Relaxed structures from a DFT study of interstitial O near the interface of amorphous Al2O3 on amorphous InGaZn4O7

They can include metastable forms and reference structures, such as a clean host or a free molecule. Learned potentials proposed many of the starting structures, and made any amorphous part.

A periodic cell (Al52Ga11In11O156Zn44, charge -2), relaxed in r2SCAN:
274
Lattice="11 0 0 0 11 0 0 0 25.5228" pbc="T T T"
Zn 3.623 4.36 0.032
Zn 0.594 1.314 0.052
O 8.567 7.628 0.191
Zn 2.329 6.844 0.29
Ga 6.692 0.454 0.438
O 5.625 4.263 0.374
Al 10.695 4.575 0.387
Zn 5.106 8.764 0.438
Zn 10.527 7.823 0.476
In 7.444 5.748 0.628
O 7.132 9.69 0.568
O 3.176 8.755 0.779
Zn 8.651 2.291 1.351
O 3.987 1.825 1.472
O 3.004 5.542 1.468
O 6.022 7.236 1.471
O 10.498 1.56 1.76
O 6.872 1.349 2.06
O 7.831 3.949 2.103
In 7.778 8.421 2.115
In 5.737 3.185 2.244
O 10.859 4.478 2.186
O 0.85 7.569 2.15
Zn 4.479 6.498 2.357
Zn 1.374 5.702 2.591
Zn 2.347 8.846 2.583
Zn 10.72 10.89 2.677
O 8.755 6.663 2.752
Ga 3.117 0.964 2.861
O 9.562 9.386 2.944
O 1.708 10.687 2.938
Zn 0.376 2.753 3.13
O 4.912 4.882 3.34
Zn 10.454 7.661 3.544
In 8.995 4.796 3.648
O 3.809 7.902 3.615
O 6.978 9.583 3.65
O 2.241 2.425 3.701
O 4.409 0.006 3.755
Zn 6.341 0.6 3.788
O 5.513 2.499 4.35
Zn 5.292 8.938 4.404
O 1.984 5.456 4.467
In 3.472 3.836 4.623
Ga 8.693 10.031 4.581
O 10.33 0.194 4.742
O 10.262 3.339 4.72
Zn 5.783 5.752 4.832
O 0.964 8.417 4.856
Zn 1.115 10.383 4.984
O 10.004 6.295 5.137
Zn 2.633 7.303 5.069
O 7.707 0.455 5.327
O 7.602 4.999 5.286
Zn 4.287 0.522 5.631
O 6.394 7.379 5.583
In 0.422 4.813 5.771
O 8.967 8.659 5.797
Zn 9.474 1.592 5.883
Ga 8.18 6.862 5.904
O 4.67 4.646 6.089
O 2.432 0.207 6.157
In 6.472 3.232 6.156
O 5.082 9.767 6.158
In 10.811 7.974 6.594
O 1.859 3.548 6.664
O 3.293 7.722 6.835
Zn 6.654 10.815 6.862
O 5.387 1.462 6.993
Zn 1.542 1.623 7.024
O 8.224 2.461 7.137
Zn 5.369 8.164 7.222
Zn 2.817 9.595 7.391
O 0.623 6.167 7.454
O 10.726 1.472 7.597
O 8.743 6.9 7.748
O 0.827 9.389 7.655
Zn 4.705 5.13 7.962
O 6.28 4.054 8.194
Zn 2.37 6.817 8.245
O 6.768 9.65 8.408
Zn 4.26 1.186 8.547
Zn 9.729 2.874 8.539
Ga 2.005 3.831 8.519
O 5.607 6.776 8.536
Zn 0.067 10.838 8.645
Zn 7.02 2.365 8.774
Zn 7.324 5.646 8.83
O 2.584 2.109 8.889
Zn 10.27 5.744 8.928
O 3.866 10.302 8.901
O 3.145 5.121 9.12
In 8.354 8.53 9.13
O 8.819 4.49 9.339
O 0.423 4.004 9.416
O 9.517 10.16 9.698
O 5.703 1.427 9.913
O 2.444 7.691 9.909
O 8.574 2.067 10.072
Zn 5.707 10.249 10.06
O 10.457 7.146 10.257
O 1.175 10.998 10.272
O 7.538 7.106 10.417
Zn 5.525 7.298 10.396
In 2.854 9.628 10.669
Ga 8.563 0.396 10.823
In 2.152 1.729 10.986
Ga 8.428 3.71 11.101
Ga 1.097 7.274 11.058
Zn 3.466 5.152 11.214
O 4.779 8.87 11.244
O 6.607 3.949 11.33
O 7.176 10.386 11.346
Ga 5.416 2.514 11.367
Zn 0.408 4.433 11.373
Zn 10.79 10.012 11.413
O 3.712 3.226 11.494
Zn 8.985 6.972 11.727
O 3.515 0.342 11.777
O 9.604 4.967 11.851
O 4.94 6.172 11.953
O 1.195 8.832 12.025
O 1.703 5.789 12.066
O 9.782 0.458 12.184
O 0.718 2.697 12.158
O 9.392 8.677 12.632
Zn 6.477 5.34 12.776
O 8.436 2.668 12.875
Zn 4.723 7.883 12.987
Zn 7.723 9.598 13.026
O 5.64 1.662 13.102
Ga 10.169 2.026 13.128
Al 4.134 0.568 13.385
O 8.002 6.276 13.62
Zn 0 8.591 13.676
Zn 9.669 5.334 13.813
O 3.004 7.574 13.898
Zn 4.3 3.304 14.049
Ga 7.1 2.45 14.121
Al 2.008 6.109 14.063
O 6.332 8.35 14.1
O 3.182 1.704 14.223
Zn 1.554 2.724 14.152
O 2.708 4.458 14.244
O 6.172 4.107 14.323
O 0.221 6.702 14.261
O 4.22 10.025 14.304
O 0.185 1.286 14.412
O 10.499 3.762 14.4
O 7.181 10.669 14.588
O 1.209 9.669 14.767
Al 2.834 8.989 14.941
Al 7.556 7.348 14.994
Al 5.762 9.793 15.261
Al 0.309 0.003 15.515
O 7.759 1.913 15.774
O 9.032 7.843 15.876
O 9.655 10.434 15.907
Al 8.071 0.201 15.991
O 4.314 5.706 16.032
O 1.828 6.048 16.014
O 4.587 3.265 16.136
Al 10.73 3.792 16.126
Al 5.873 4.798 16.065
Al 0.2 6.764 16.107
O 1.46 3.249 16.247
Al 2.947 4.426 16.167
O 6.777 6.401 16.224
O 5.349 0.191 16.529
O 10.108 5.451 16.608
O 3.165 8.579 16.596
O 6.342 8.917 16.696
O 0.824 0.482 17.044
O 7.377 4.175 16.969
Al 9.734 9.013 16.974
Al 4.825 1.801 17.099
O 0.353 8.28 17.072
O 9.808 2.884 17.245
Al 3.45 6.47 17.442
Al 1.573 1.938 17.491
Al 7.908 2.552 17.566
Al 8.538 5.368 17.557
O 7.709 0.023 17.74
O 3.241 1.471 17.78
Al 6.377 7.468 17.799
O 3.008 4.721 17.943
Al 1.966 8.836 17.897
Al 6.029 10.279 17.995
O 6.138 2.34 18.232
O 4.984 6.552 18.446
O 7.716 6.57 18.582
O 2.386 7.278 18.598
O 9.495 9.485 18.669
O 1.06 2.857 18.909
O 2.267 10.223 18.947
O 8.768 1.904 19.112
Al 10.186 3.063 19.12
O 9.16 4.577 19.091
O 5.948 8.83 19.065
Al 8.917 0.152 19.276
O 5.089 0.191 19.359
Al 3.355 0.747 19.444
Al 2.525 4.077 19.516
Al 5.591 2.962 19.817
O 3.807 2.754 19.876
O 1.116 5.279 20.01
O 6.404 4.552 20.061
Al 5.198 5.826 20.054
Al 10.036 8.566 20.063
Al 8.189 5.63 20.16
O 0.761 8.485 20.155
O 10.671 0.281 20.344
Al 1.964 6.959 20.294
O 9.367 7.035 20.388
Al 5.014 8.54 20.539
Al 1.23 10.228 20.481
O 3.599 5.369 20.582
O 7.756 10.756 20.581
Al 6.094 0.212 20.895
O 3.314 8.197 20.936
O 2.474 0.457 20.991
O 10.494 3.061 20.956
O 5.883 7.066 21.135
O 5.863 1.937 21.281
Al 0.537 4.408 21.413
Al 10.634 1.477 21.748
O 9.541 9.18 21.658
O 5.26 9.859 21.658
O 2.091 3.796 22.032
O 8.455 5.589 21.977
O 1.822 6.576 22.093
Al 9.065 7.329 22.132
Al 8.416 10.46 22.297
Al 3.316 5.208 22.454
O 0.95 10.044 22.473
O 9.112 1.124 22.557
Al 4.824 2.348 22.7
Al 2.995 7.942 22.719
Al 2.272 0.292 22.763
O 4.766 4.108 22.834
O 6.826 0.097 23.045
O 0.974 1.634 23.021
O 10.808 4.825 22.998
O 7.65 7.914 22.956
O 3.944 0.903 23.138
O 4.24 6.725 23.096
Al 6.016 7.097 23.052
O 7.78 3.442 23.326
O 10.446 7.452 23.271
Al 9.005 4.664 23.363
Al 10.634 9.256 23.439
Al 5.092 10.275 23.442
O 3.311 9.61 23.48
Al 7.658 1.697 23.586
Al 0.834 6.317 23.651
Al 1.643 3.303 23.751
O 9.014 9.86 23.941
O 5.881 2.253 24.136
Al 6.158 4.064 24.069
O 2.317 5.088 24.094
O 6.645 5.78 24.12
O 5.799 8.666 24.144
O 1.931 7.765 24.198
O 3.11 2.756 24.637
Al 7.734 8.791 24.555
Al 2.143 9.456 24.964
O 2.202 0.283 25.185
Al 3.761 1.25 25.248
O 0.492 3.2 25.171
O 9.097 4.751 25.184
O 0.329 9.44 25.162
O 8.139 1.37 25.267
O 5.022 10.954 25.262
O 0.386 6.118 25.453

A periodic cell (Al52Ga11In11O156Zn44), relaxed in r2SCAN:
274
Lattice="11 0 0 0 11 0 0 0 25.5228" pbc="T T T"
Zn 0.719 1.45 0.144
Zn 3.16 4.363 0.192
O 5.214 3.951 0.266
Al 10.544 4.621 0.333
O 8.574 7.705 0.264
Zn 2.222 6.995 0.404
Zn 5.073 8.723 0.376
Ga 6.6 0.474 0.492
Zn 10.529 7.877 0.492
O 7.009 9.69 0.589
O 3.182 8.848 0.797
In 7.539 5.807 0.867
Zn 8.639 2.234 1.434
O 5.943 7.156 1.372
O 3.947 1.778 1.54
O 2.892 5.643 1.545
O 10.477 1.552 1.823
O 6.854 1.309 2.128
O 7.673 3.906 2.088
O 10.716 4.505 2.149
O 0.803 7.607 2.146
In 7.727 8.468 2.152
In 5.615 3.06 2.393
Zn 4.439 6.493 2.411
Zn 1.23 5.71 2.625
Zn 2.342 8.889 2.635
O 8.507 6.566 2.686
Zn 10.725 10.888 2.781
Ga 3.055 0.935 2.916
O 1.669 10.68 2.949
O 9.52 9.364 2.984
Zn 0.331 2.776 3.146
O 4.857 4.836 3.341
Zn 10.474 7.72 3.623
O 3.768 7.887 3.632
O 2.188 2.446 3.705
In 8.912 4.761 3.672
O 6.926 9.543 3.704
Zn 6.311 0.521 3.834
O 4.38 10.96 3.767
O 5.402 2.433 4.458
O 1.9 5.463 4.469
Zn 5.201 8.955 4.46
Ga 8.658 10.021 4.632
O 10.21 3.344 4.721
In 3.365 3.843 4.708
O 10.287 0.168 4.798
Zn 5.731 5.736 4.851
O 0.919 8.387 4.891
O 9.925 6.289 5.047
Zn 2.584 7.287 5.095
O 7.542 4.971 5.304
Zn 1.008 10.335 5.28
O 7.658 0.434 5.357
Zn 4.317 0.619 5.621
O 6.357 7.368 5.591
In 0.347 4.823 5.783
O 8.94 8.636 5.809
Zn 9.447 1.583 5.921
Ga 8.136 6.856 5.921
O 2.476 0.289 6.146
O 4.63 4.653 6.108
In 6.44 3.228 6.208
O 5.004 9.783 6.211
O 1.842 3.586 6.652
In 10.756 7.969 6.665
O 3.285 7.72 6.831
Zn 6.616 10.804 6.911
Zn 1.546 1.651 7.042
O 5.408 1.458 7.058
O 8.21 2.464 7.15
Zn 5.395 8.162 7.252
Zn 2.936 9.635 7.338
O 0.587 6.174 7.443
O 0.82 9.553 7.422
O 10.727 1.501 7.593
O 8.758 6.899 7.744
Zn 4.687 5.126 7.988
O 6.249 4.037 8.227
Zn 2.374 6.809 8.229
O 6.749 9.586 8.403
Zn 9.718 2.876 8.546
Ga 1.99 3.847 8.521
O 5.604 6.758 8.549
Zn 4.251 1.197 8.587
Zn 0.08 10.855 8.635
Zn 7.01 2.349 8.798
O 2.575 2.129 8.886
Zn 7.301 5.626 8.866
O 3.87 10.312 8.926
Zn 10.244 5.731 8.954
O 3.122 5.136 9.135
In 8.349 8.516 9.184
O 8.796 4.476 9.344
O 0.404 4.018 9.405
O 9.537 10.154 9.67
O 5.709 1.395 9.943
O 2.357 7.742 9.851
O 8.576 2.051 10.076
Zn 5.696 10.228 10.065
O 10.426 7.168 10.241
O 1.175 10.986 10.257
O 7.529 7.072 10.434
Zn 5.521 7.281 10.406
In 2.85 9.619 10.681
Ga 8.574 0.376 10.809
In 2.157 1.711 10.982
Ga 1.071 7.278 11.047
Ga 8.431 3.69 11.111
Zn 3.467 5.121 11.23
O 4.767 8.847 11.248
O 6.609 3.922 11.343
O 7.211 10.313 11.302
Ga 5.42 2.49 11.386
Zn 0.415 4.414 11.369
Zn 10.797 10.006 11.41
O 3.715 3.199 11.501
Zn 8.98 6.953 11.745
O 3.497 0.324 11.804
O 9.613 4.954 11.837
O 1.699 5.789 12.04
O 4.938 6.147 11.953
O 1.194 8.824 12.034
O 0.725 2.677 12.145
O 9.774 0.435 12.186
O 9.4 8.658 12.637
Zn 6.475 5.318 12.773
O 8.455 2.658 12.883
Zn 4.734 7.855 12.986
Zn 7.738 9.583 13.015
O 5.65 1.628 13.116
Ga 10.186 2.001 13.124
Al 4.13 0.548 13.406
O 8.01 6.244 13.611
Zn 0.009 8.594 13.681
Zn 9.679 5.3 13.796
O 3.01 7.554 13.877
Al 2.003 6.095 14.017
Ga 7.112 2.431 14.115
Zn 1.575 2.712 14.135
Zn 4.314 3.279 14.056
O 6.34 8.323 14.102
O 2.734 4.455 14.214
O 0.218 6.688 14.225
O 3.198 1.687 14.267
O 6.18 4.082 14.326
O 4.229 10.001 14.323
O 0.213 1.26 14.4
O 10.542 3.74 14.373
O 7.216 10.63 14.599
O 1.231 9.634 14.806
Al 2.854 8.946 14.938
Al 7.582 7.328 14.971
Al 5.782 9.77 15.251
Al 0.37 0.006 15.532
O 7.773 1.888 15.768
O 9.048 7.855 15.846
Al 8.123 0.185 15.977
O 4.362 5.727 15.998
O 1.829 6.037 15.974
O 9.719 10.446 15.956
Al 10.758 3.778 16.097
Al 2.966 4.463 16.128
Al 5.891 4.778 16.054
Al 0.191 6.734 16.06
O 1.502 3.263 16.237
O 4.589 3.259 16.16
O 6.88 6.359 16.247
O 5.338 0.174 16.544
O 10.092 5.429 16.556
O 3.179 8.483 16.597
O 6.324 8.885 16.693
O 0.954 0.503 17.033
O 7.369 4.137 16.969
Al 9.744 8.992 16.973
Al 4.84 1.791 17.117
O 0.345 8.221 17.075
O 9.849 2.841 17.204
Al 3.506 6.528 17.398
Al 1.633 1.985 17.5
Al 7.946 2.536 17.537
Al 8.501 5.392 17.482
O 7.732 10.985 17.721
Al 6.432 7.466 17.809
O 3.289 1.521 17.942
O 3.057 4.768 17.901
Al 1.931 8.734 17.858
Al 6.066 10.241 17.972
O 6.155 2.32 18.248
O 5.027 6.571 18.432
O 7.773 6.588 18.587
O 2.418 7.247 18.615
O 9.499 9.434 18.68
O 1.091 2.943 18.88
O 2.205 10.095 18.931
O 9.16 4.554 19.015
O 8.797 1.881 19.074
Al 10.2 3.066 19.057
O 6.042 8.819 19.087
Al 8.93 0.125 19.244
O 5.073 0.095 19.327
Al 3.323 0.4 19.332
Al 2.498 4.199 19.44
Al 5.676 3.053 19.779
O 3.864 3.07 20.038
O 1.151 5.308 20.048
O 6.448 4.637 20.071
Al 8.23 5.584 20.122
Al 5.218 5.907 20.063
Al 10.037 8.492 20.063
O 0.761 8.44 20.221
O 10.685 0.246 20.318
Al 2.061 6.974 20.327
O 9.415 6.945 20.43
Al 1.211 10.177 20.535
O 3.589 5.568 20.596
Al 5.085 8.617 20.561
O 7.744 10.827 20.568
Al 6.079 0.326 20.858
O 10.511 3.047 20.881
O 2.522 0.456 20.95
O 3.373 8.302 20.957
O 5.703 1.993 21.202
O 5.922 7.128 21.179
Al 0.578 4.344 21.376
O 9.462 9.127 21.634
Al 10.675 1.479 21.668
O 5.329 9.953 21.67
Al 3.942 2.616 21.831
O 2.235 3.688 21.991
O 8.487 5.461 21.967
O 1.905 6.646 22.124
Al 9.118 7.234 22.163
Al 8.411 10.467 22.231
O 9.196 1.098 22.529
Al 3.286 5.321 22.478
O 0.944 10.079 22.468
O 4.601 4.049 22.719
Al 3.045 8.024 22.739
Al 2.256 0.369 22.819
O 0.939 1.693 22.933
O 0.09 4.745 22.999
O 6.841 0.247 23.055
O 3.815 1.289 23.091
Al 6.024 7.099 23.056
O 7.734 7.673 23.137
O 4.275 6.767 23.151
O 10.504 7.461 23.25
O 7.386 3.258 23.38
Al 10.629 9.264 23.438
O 3.351 9.736 23.446
Al 5.141 10.373 23.422
Al 8.227 4.806 23.528
Al 7.897 1.602 23.594
Al 0.872 6.32 23.644
Al 1.368 3.414 23.73
Al 5.818 3.949 23.923
O 8.959 9.864 23.896
O 2.325 5.129 24.082
O 6.597 5.57 24.054
O 5.846 8.724 24.084
O 1.989 7.824 24.224
Al 7.734 8.787 24.587
O 2.607 2.774 24.928
Al 2.144 9.52 24.958
O 5.013 0.125 25.115
O 2.191 0.319 25.08
O 5.35 2.609 25.082
O 0.138 3.183 25.112
O 0.317 9.454 25.139
Al 3.726 1.439 25.184
O 8.925 4.828 25.156
O 8.041 1.403 25.312
O 0.339 6.129 25.441

A periodic cell (Al52Ga11In11O156Zn44), relaxed in r2SCAN:
274
Lattice="11 0 0 0 11 0 0 0 25.5228" pbc="T T T"
Al 3.654 1.375 0.029
Zn 3.398 4.458 0.092
Zn 0.563 1.341 0.243
O 8.511 7.697 0.174
Al 10.663 4.578 0.352
Zn 10.472 7.889 0.417
Zn 5.077 8.671 0.4
Ga 6.654 0.53 0.494
Zn 2.181 7.053 0.454
O 5.341 4.312 0.626
In 7.467 5.754 0.613
O 7.004 9.741 0.584
O 3.193 8.882 0.803
Zn 8.597 2.337 1.412
O 5.988 7.193 1.436
O 2.919 5.661 1.502
O 3.967 1.87 1.704
O 10.414 1.581 1.845
O 6.87 1.38 2.121
O 7.737 4.007 2.084
O 10.819 4.484 2.145
O 0.837 7.636 2.077
In 7.722 8.436 2.122
Zn 4.452 6.504 2.416
In 5.679 3.176 2.459
Zn 1.288 5.73 2.626
O 8.747 6.654 2.636
Zn 2.34 8.924 2.653
Zn 10.707 10.918 2.82
Ga 3.043 0.968 3.049
O 9.504 9.404 2.953
O 1.659 10.709 3.024
Zn 0.321 2.794 3.18
O 4.803 4.894 3.441
Zn 10.427 7.696 3.516
O 3.766 7.916 3.632
In 8.924 4.839 3.656
O 6.923 9.551 3.673
Zn 6.326 0.557 3.823
O 2.158 2.458 3.8
O 4.397 10.982 3.809
O 5.476 2.457 4.467
O 1.882 5.485 4.487
Zn 5.218 8.966 4.465
Ga 8.642 10.01 4.612
O 10.181 3.376 4.716
O 10.281 0.171 4.81
In 3.339 3.881 4.759
O 0.892 8.385 4.82
Zn 5.686 5.775 4.926
O 9.922 6.304 5.107
Zn 2.571 7.314 5.084
O 7.529 5.017 5.287
Zn 1.011 10.33 5.264
O 7.659 0.426 5.357
O 6.347 7.402 5.618
Zn 4.34 0.61 5.67
In 0.326 4.826 5.799
O 8.915 8.651 5.825
Zn 9.434 1.574 5.92
Ga 8.123 6.867 5.942
O 2.481 0.289 6.148
In 6.46 3.253 6.213
O 4.626 4.634 6.168
O 5.01 9.783 6.226
In 10.757 7.956 6.601
O 1.832 3.593 6.66
O 3.271 7.722 6.827
Zn 6.637 10.793 6.911
Zn 1.54 1.651 7.03
O 5.434 1.464 7.079
O 8.22 2.476 7.146
Zn 5.381 8.171 7.277
Zn 2.92 9.632 7.341
O 0.814 9.539 7.389
O 0.583 6.183 7.456
O 10.728 1.492 7.593
O 8.733 6.892 7.762
Zn 4.695 5.107 8.043
O 6.271 4.037 8.247
Zn 2.369 6.808 8.229
O 6.752 9.59 8.416
Zn 9.723 2.874 8.543
Ga 1.99 3.841 8.527
Zn 4.252 1.185 8.587
O 5.596 6.759 8.561
Zn 0.081 10.836 8.616
Zn 7.006 2.328 8.787
O 2.581 2.124 8.885
Zn 7.314 5.632 8.869
O 3.868 10.301 8.926
Zn 10.248 5.735 8.954
O 3.112 5.131 9.154
In 8.351 8.51 9.181
O 8.808 4.473 9.346
O 0.405 4.005 9.409
O 9.543 10.143 9.667
O 5.706 1.381 9.946
O 2.363 7.734 9.857
O 8.574 2.039 10.063
Zn 5.701 10.224 10.071
O 1.179 10.97 10.242
O 10.432 7.157 10.258
O 7.532 7.071 10.443
Zn 5.527 7.279 10.414
In 2.855 9.609 10.681
Ga 8.582 0.368 10.803
In 2.152 1.697 10.973
Ga 8.432 3.677 11.099
Ga 1.079 7.267 11.054
Zn 3.468 5.107 11.234
O 6.611 3.905 11.343
O 4.772 8.846 11.257
O 7.217 10.313 11.306
Ga 5.421 2.475 11.385
Zn 0.414 4.399 11.366
Zn 10.801 9.988 11.397
O 3.716 3.184 11.515
Zn 8.987 6.944 11.747
O 3.484 0.313 11.815
O 9.614 4.934 11.836
O 1.7 5.771 12.04
O 4.94 6.135 11.953
O 1.2 8.816 12.04
O 9.788 0.423 12.175
O 0.733 2.664 12.153
O 9.406 8.649 12.644
Zn 6.477 5.303 12.765
O 8.457 2.634 12.867
Zn 4.739 7.84 12.985
Zn 7.745 9.573 13.009
O 5.644 1.614 13.117
Ga 10.189 1.984 13.123
Al 4.127 0.526 13.412
O 8.008 6.226 13.602
Zn 0.017 8.584 13.682
Zn 9.669 5.269 13.786
O 3.006 7.526 13.861
Zn 4.315 3.261 14.037
Al 1.996 6.067 14.002
Ga 7.117 2.416 14.1
Zn 1.582 2.677 14.131
O 6.348 8.312 14.099
O 2.727 4.424 14.202
O 0.209 6.665 14.204
O 3.206 1.657 14.295
O 6.19 4.066 14.32
O 4.234 9.974 14.325
O 0.215 1.233 14.399
O 10.521 3.711 14.381
O 7.215 10.629 14.589
O 1.244 9.613 14.83
Al 2.864 8.909 14.929
Al 7.582 7.304 14.963
Al 5.795 9.75 15.244
Al 0.371 10.987 15.542
O 7.801 1.881 15.75
O 9.064 7.806 15.831
O 9.717 10.408 15.941
Al 8.133 0.173 15.96
Al 5.896 4.768 16.042
O 4.351 5.696 15.979
O 1.81 6.003 15.954
Al 0.171 6.707 16.032
O 4.593 3.246 16.138
Al 10.755 3.757 16.1
Al 2.959 4.441 16.111
O 1.494 3.245 16.235
O 6.837 6.36 16.227
O 5.333 0.148 16.54
O 10.102 5.402 16.574
O 3.195 8.402 16.577
O 6.38 8.889 16.691
O 7.391 4.138 16.974
Al 9.737 8.954 16.96
O 0.904 0.518 17.052
Al 4.836 1.775 17.079
O 0.338 8.181 17.059
O 9.849 2.842 17.233
Al 3.521 6.495 17.383
Al 1.618 1.984 17.505
Al 7.956 2.514 17.517
Al 8.54 5.359 17.523
O 7.741 0.011 17.711
Al 6.431 7.448 17.788
Al 1.929 8.643 17.816
O 3.285 1.515 17.912
O 3.06 4.735 17.891
Al 6.085 10.236 17.968
O 6.16 2.315 18.191
O 5.034 6.538 18.414
O 7.788 6.588 18.566
O 2.43 7.19 18.614
O 9.474 9.411 18.659
O 2.224 10.025 18.83
O 1.094 2.932 18.899
O 8.78 1.889 19.094
Al 10.195 3.054 19.09
O 9.176 4.56 19.08
O 5.988 8.807 19.071
Al 8.942 0.125 19.231
Al 3.33 0.336 19.235
O 5.086 0.111 19.316
Al 2.502 4.18 19.432
Al 5.728 3.083 19.702
O 3.92 3.1 20.04
O 6.457 4.673 20.05
O 1.145 5.274 20.063
Al 8.198 5.606 20.144
Al 5.198 5.921 20.062
O 0.737 8.395 20.14
Al 10.01 8.482 20.051
O 10.688 0.228 20.234
Al 2.04 6.951 20.325
Al 1.194 10.126 20.41
O 9.353 6.97 20.461
O 7.752 10.789 20.548
O 3.568 5.587 20.608
Al 5.047 8.637 20.567
O 2.454 0.419 20.786
Al 6.101 0.338 20.85
O 10.546 2.996 20.933
O 3.316 8.34 20.975
O 5.854 2.051 21.129
O 5.86 7.144 21.179
Al 0.604 4.316 21.405
O 9.518 9.155 21.636
Al 10.769 1.389 21.653
O 5.309 9.977 21.666
Al 4.164 2.624 21.794
O 2.235 3.715 22.028
O 8.395 5.531 22.025
O 1.842 6.639 22.133
Al 9.036 7.281 22.188
Al 8.399 10.439 22.217
O 0.946 10.068 22.354
O 9.286 1.037 22.515
Al 3.302 5.335 22.481
Al 2.352 0.308 22.588
O 4.731 4.089 22.681
O 3.946 1.154 22.782
Al 2.979 8.064 22.753
O 1.077 1.615 22.932
O 6.856 0.309 23.004
O 10.84 4.775 22.95
O 7.629 7.896 23.014
O 4.212 6.819 23.147
Al 5.97 7.19 23.077
O 7.705 3.301 23.209
Al 9.04 4.541 23.301
O 10.447 7.474 23.276
Al 10.617 9.297 23.375
Al 5.077 10.558 23.391
O 3.26 9.837 23.484
Al 7.982 1.6 23.553
Al 6.17 4.133 23.685
Al 0.847 6.353 23.665
Al 1.655 3.252 23.773
O 8.954 9.899 23.895
O 2.273 5.084 24.055
O 6.505 5.78 24.147
O 5.755 8.837 24.104
O 1.954 7.857 24.241
Al 7.678 8.864 24.562
O 3.063 2.786 24.764
Al 2.122 9.587 25.012
O 5.046 0.37 25.092
O 0.42 3.168 25.125
O 9.059 4.701 25.1
O 0.297 9.528 25.086
O 8.097 1.431 25.277
O 5.938 3.272 25.257
O 0.332 6.137 25.424
O 2.185 0.355 25.465
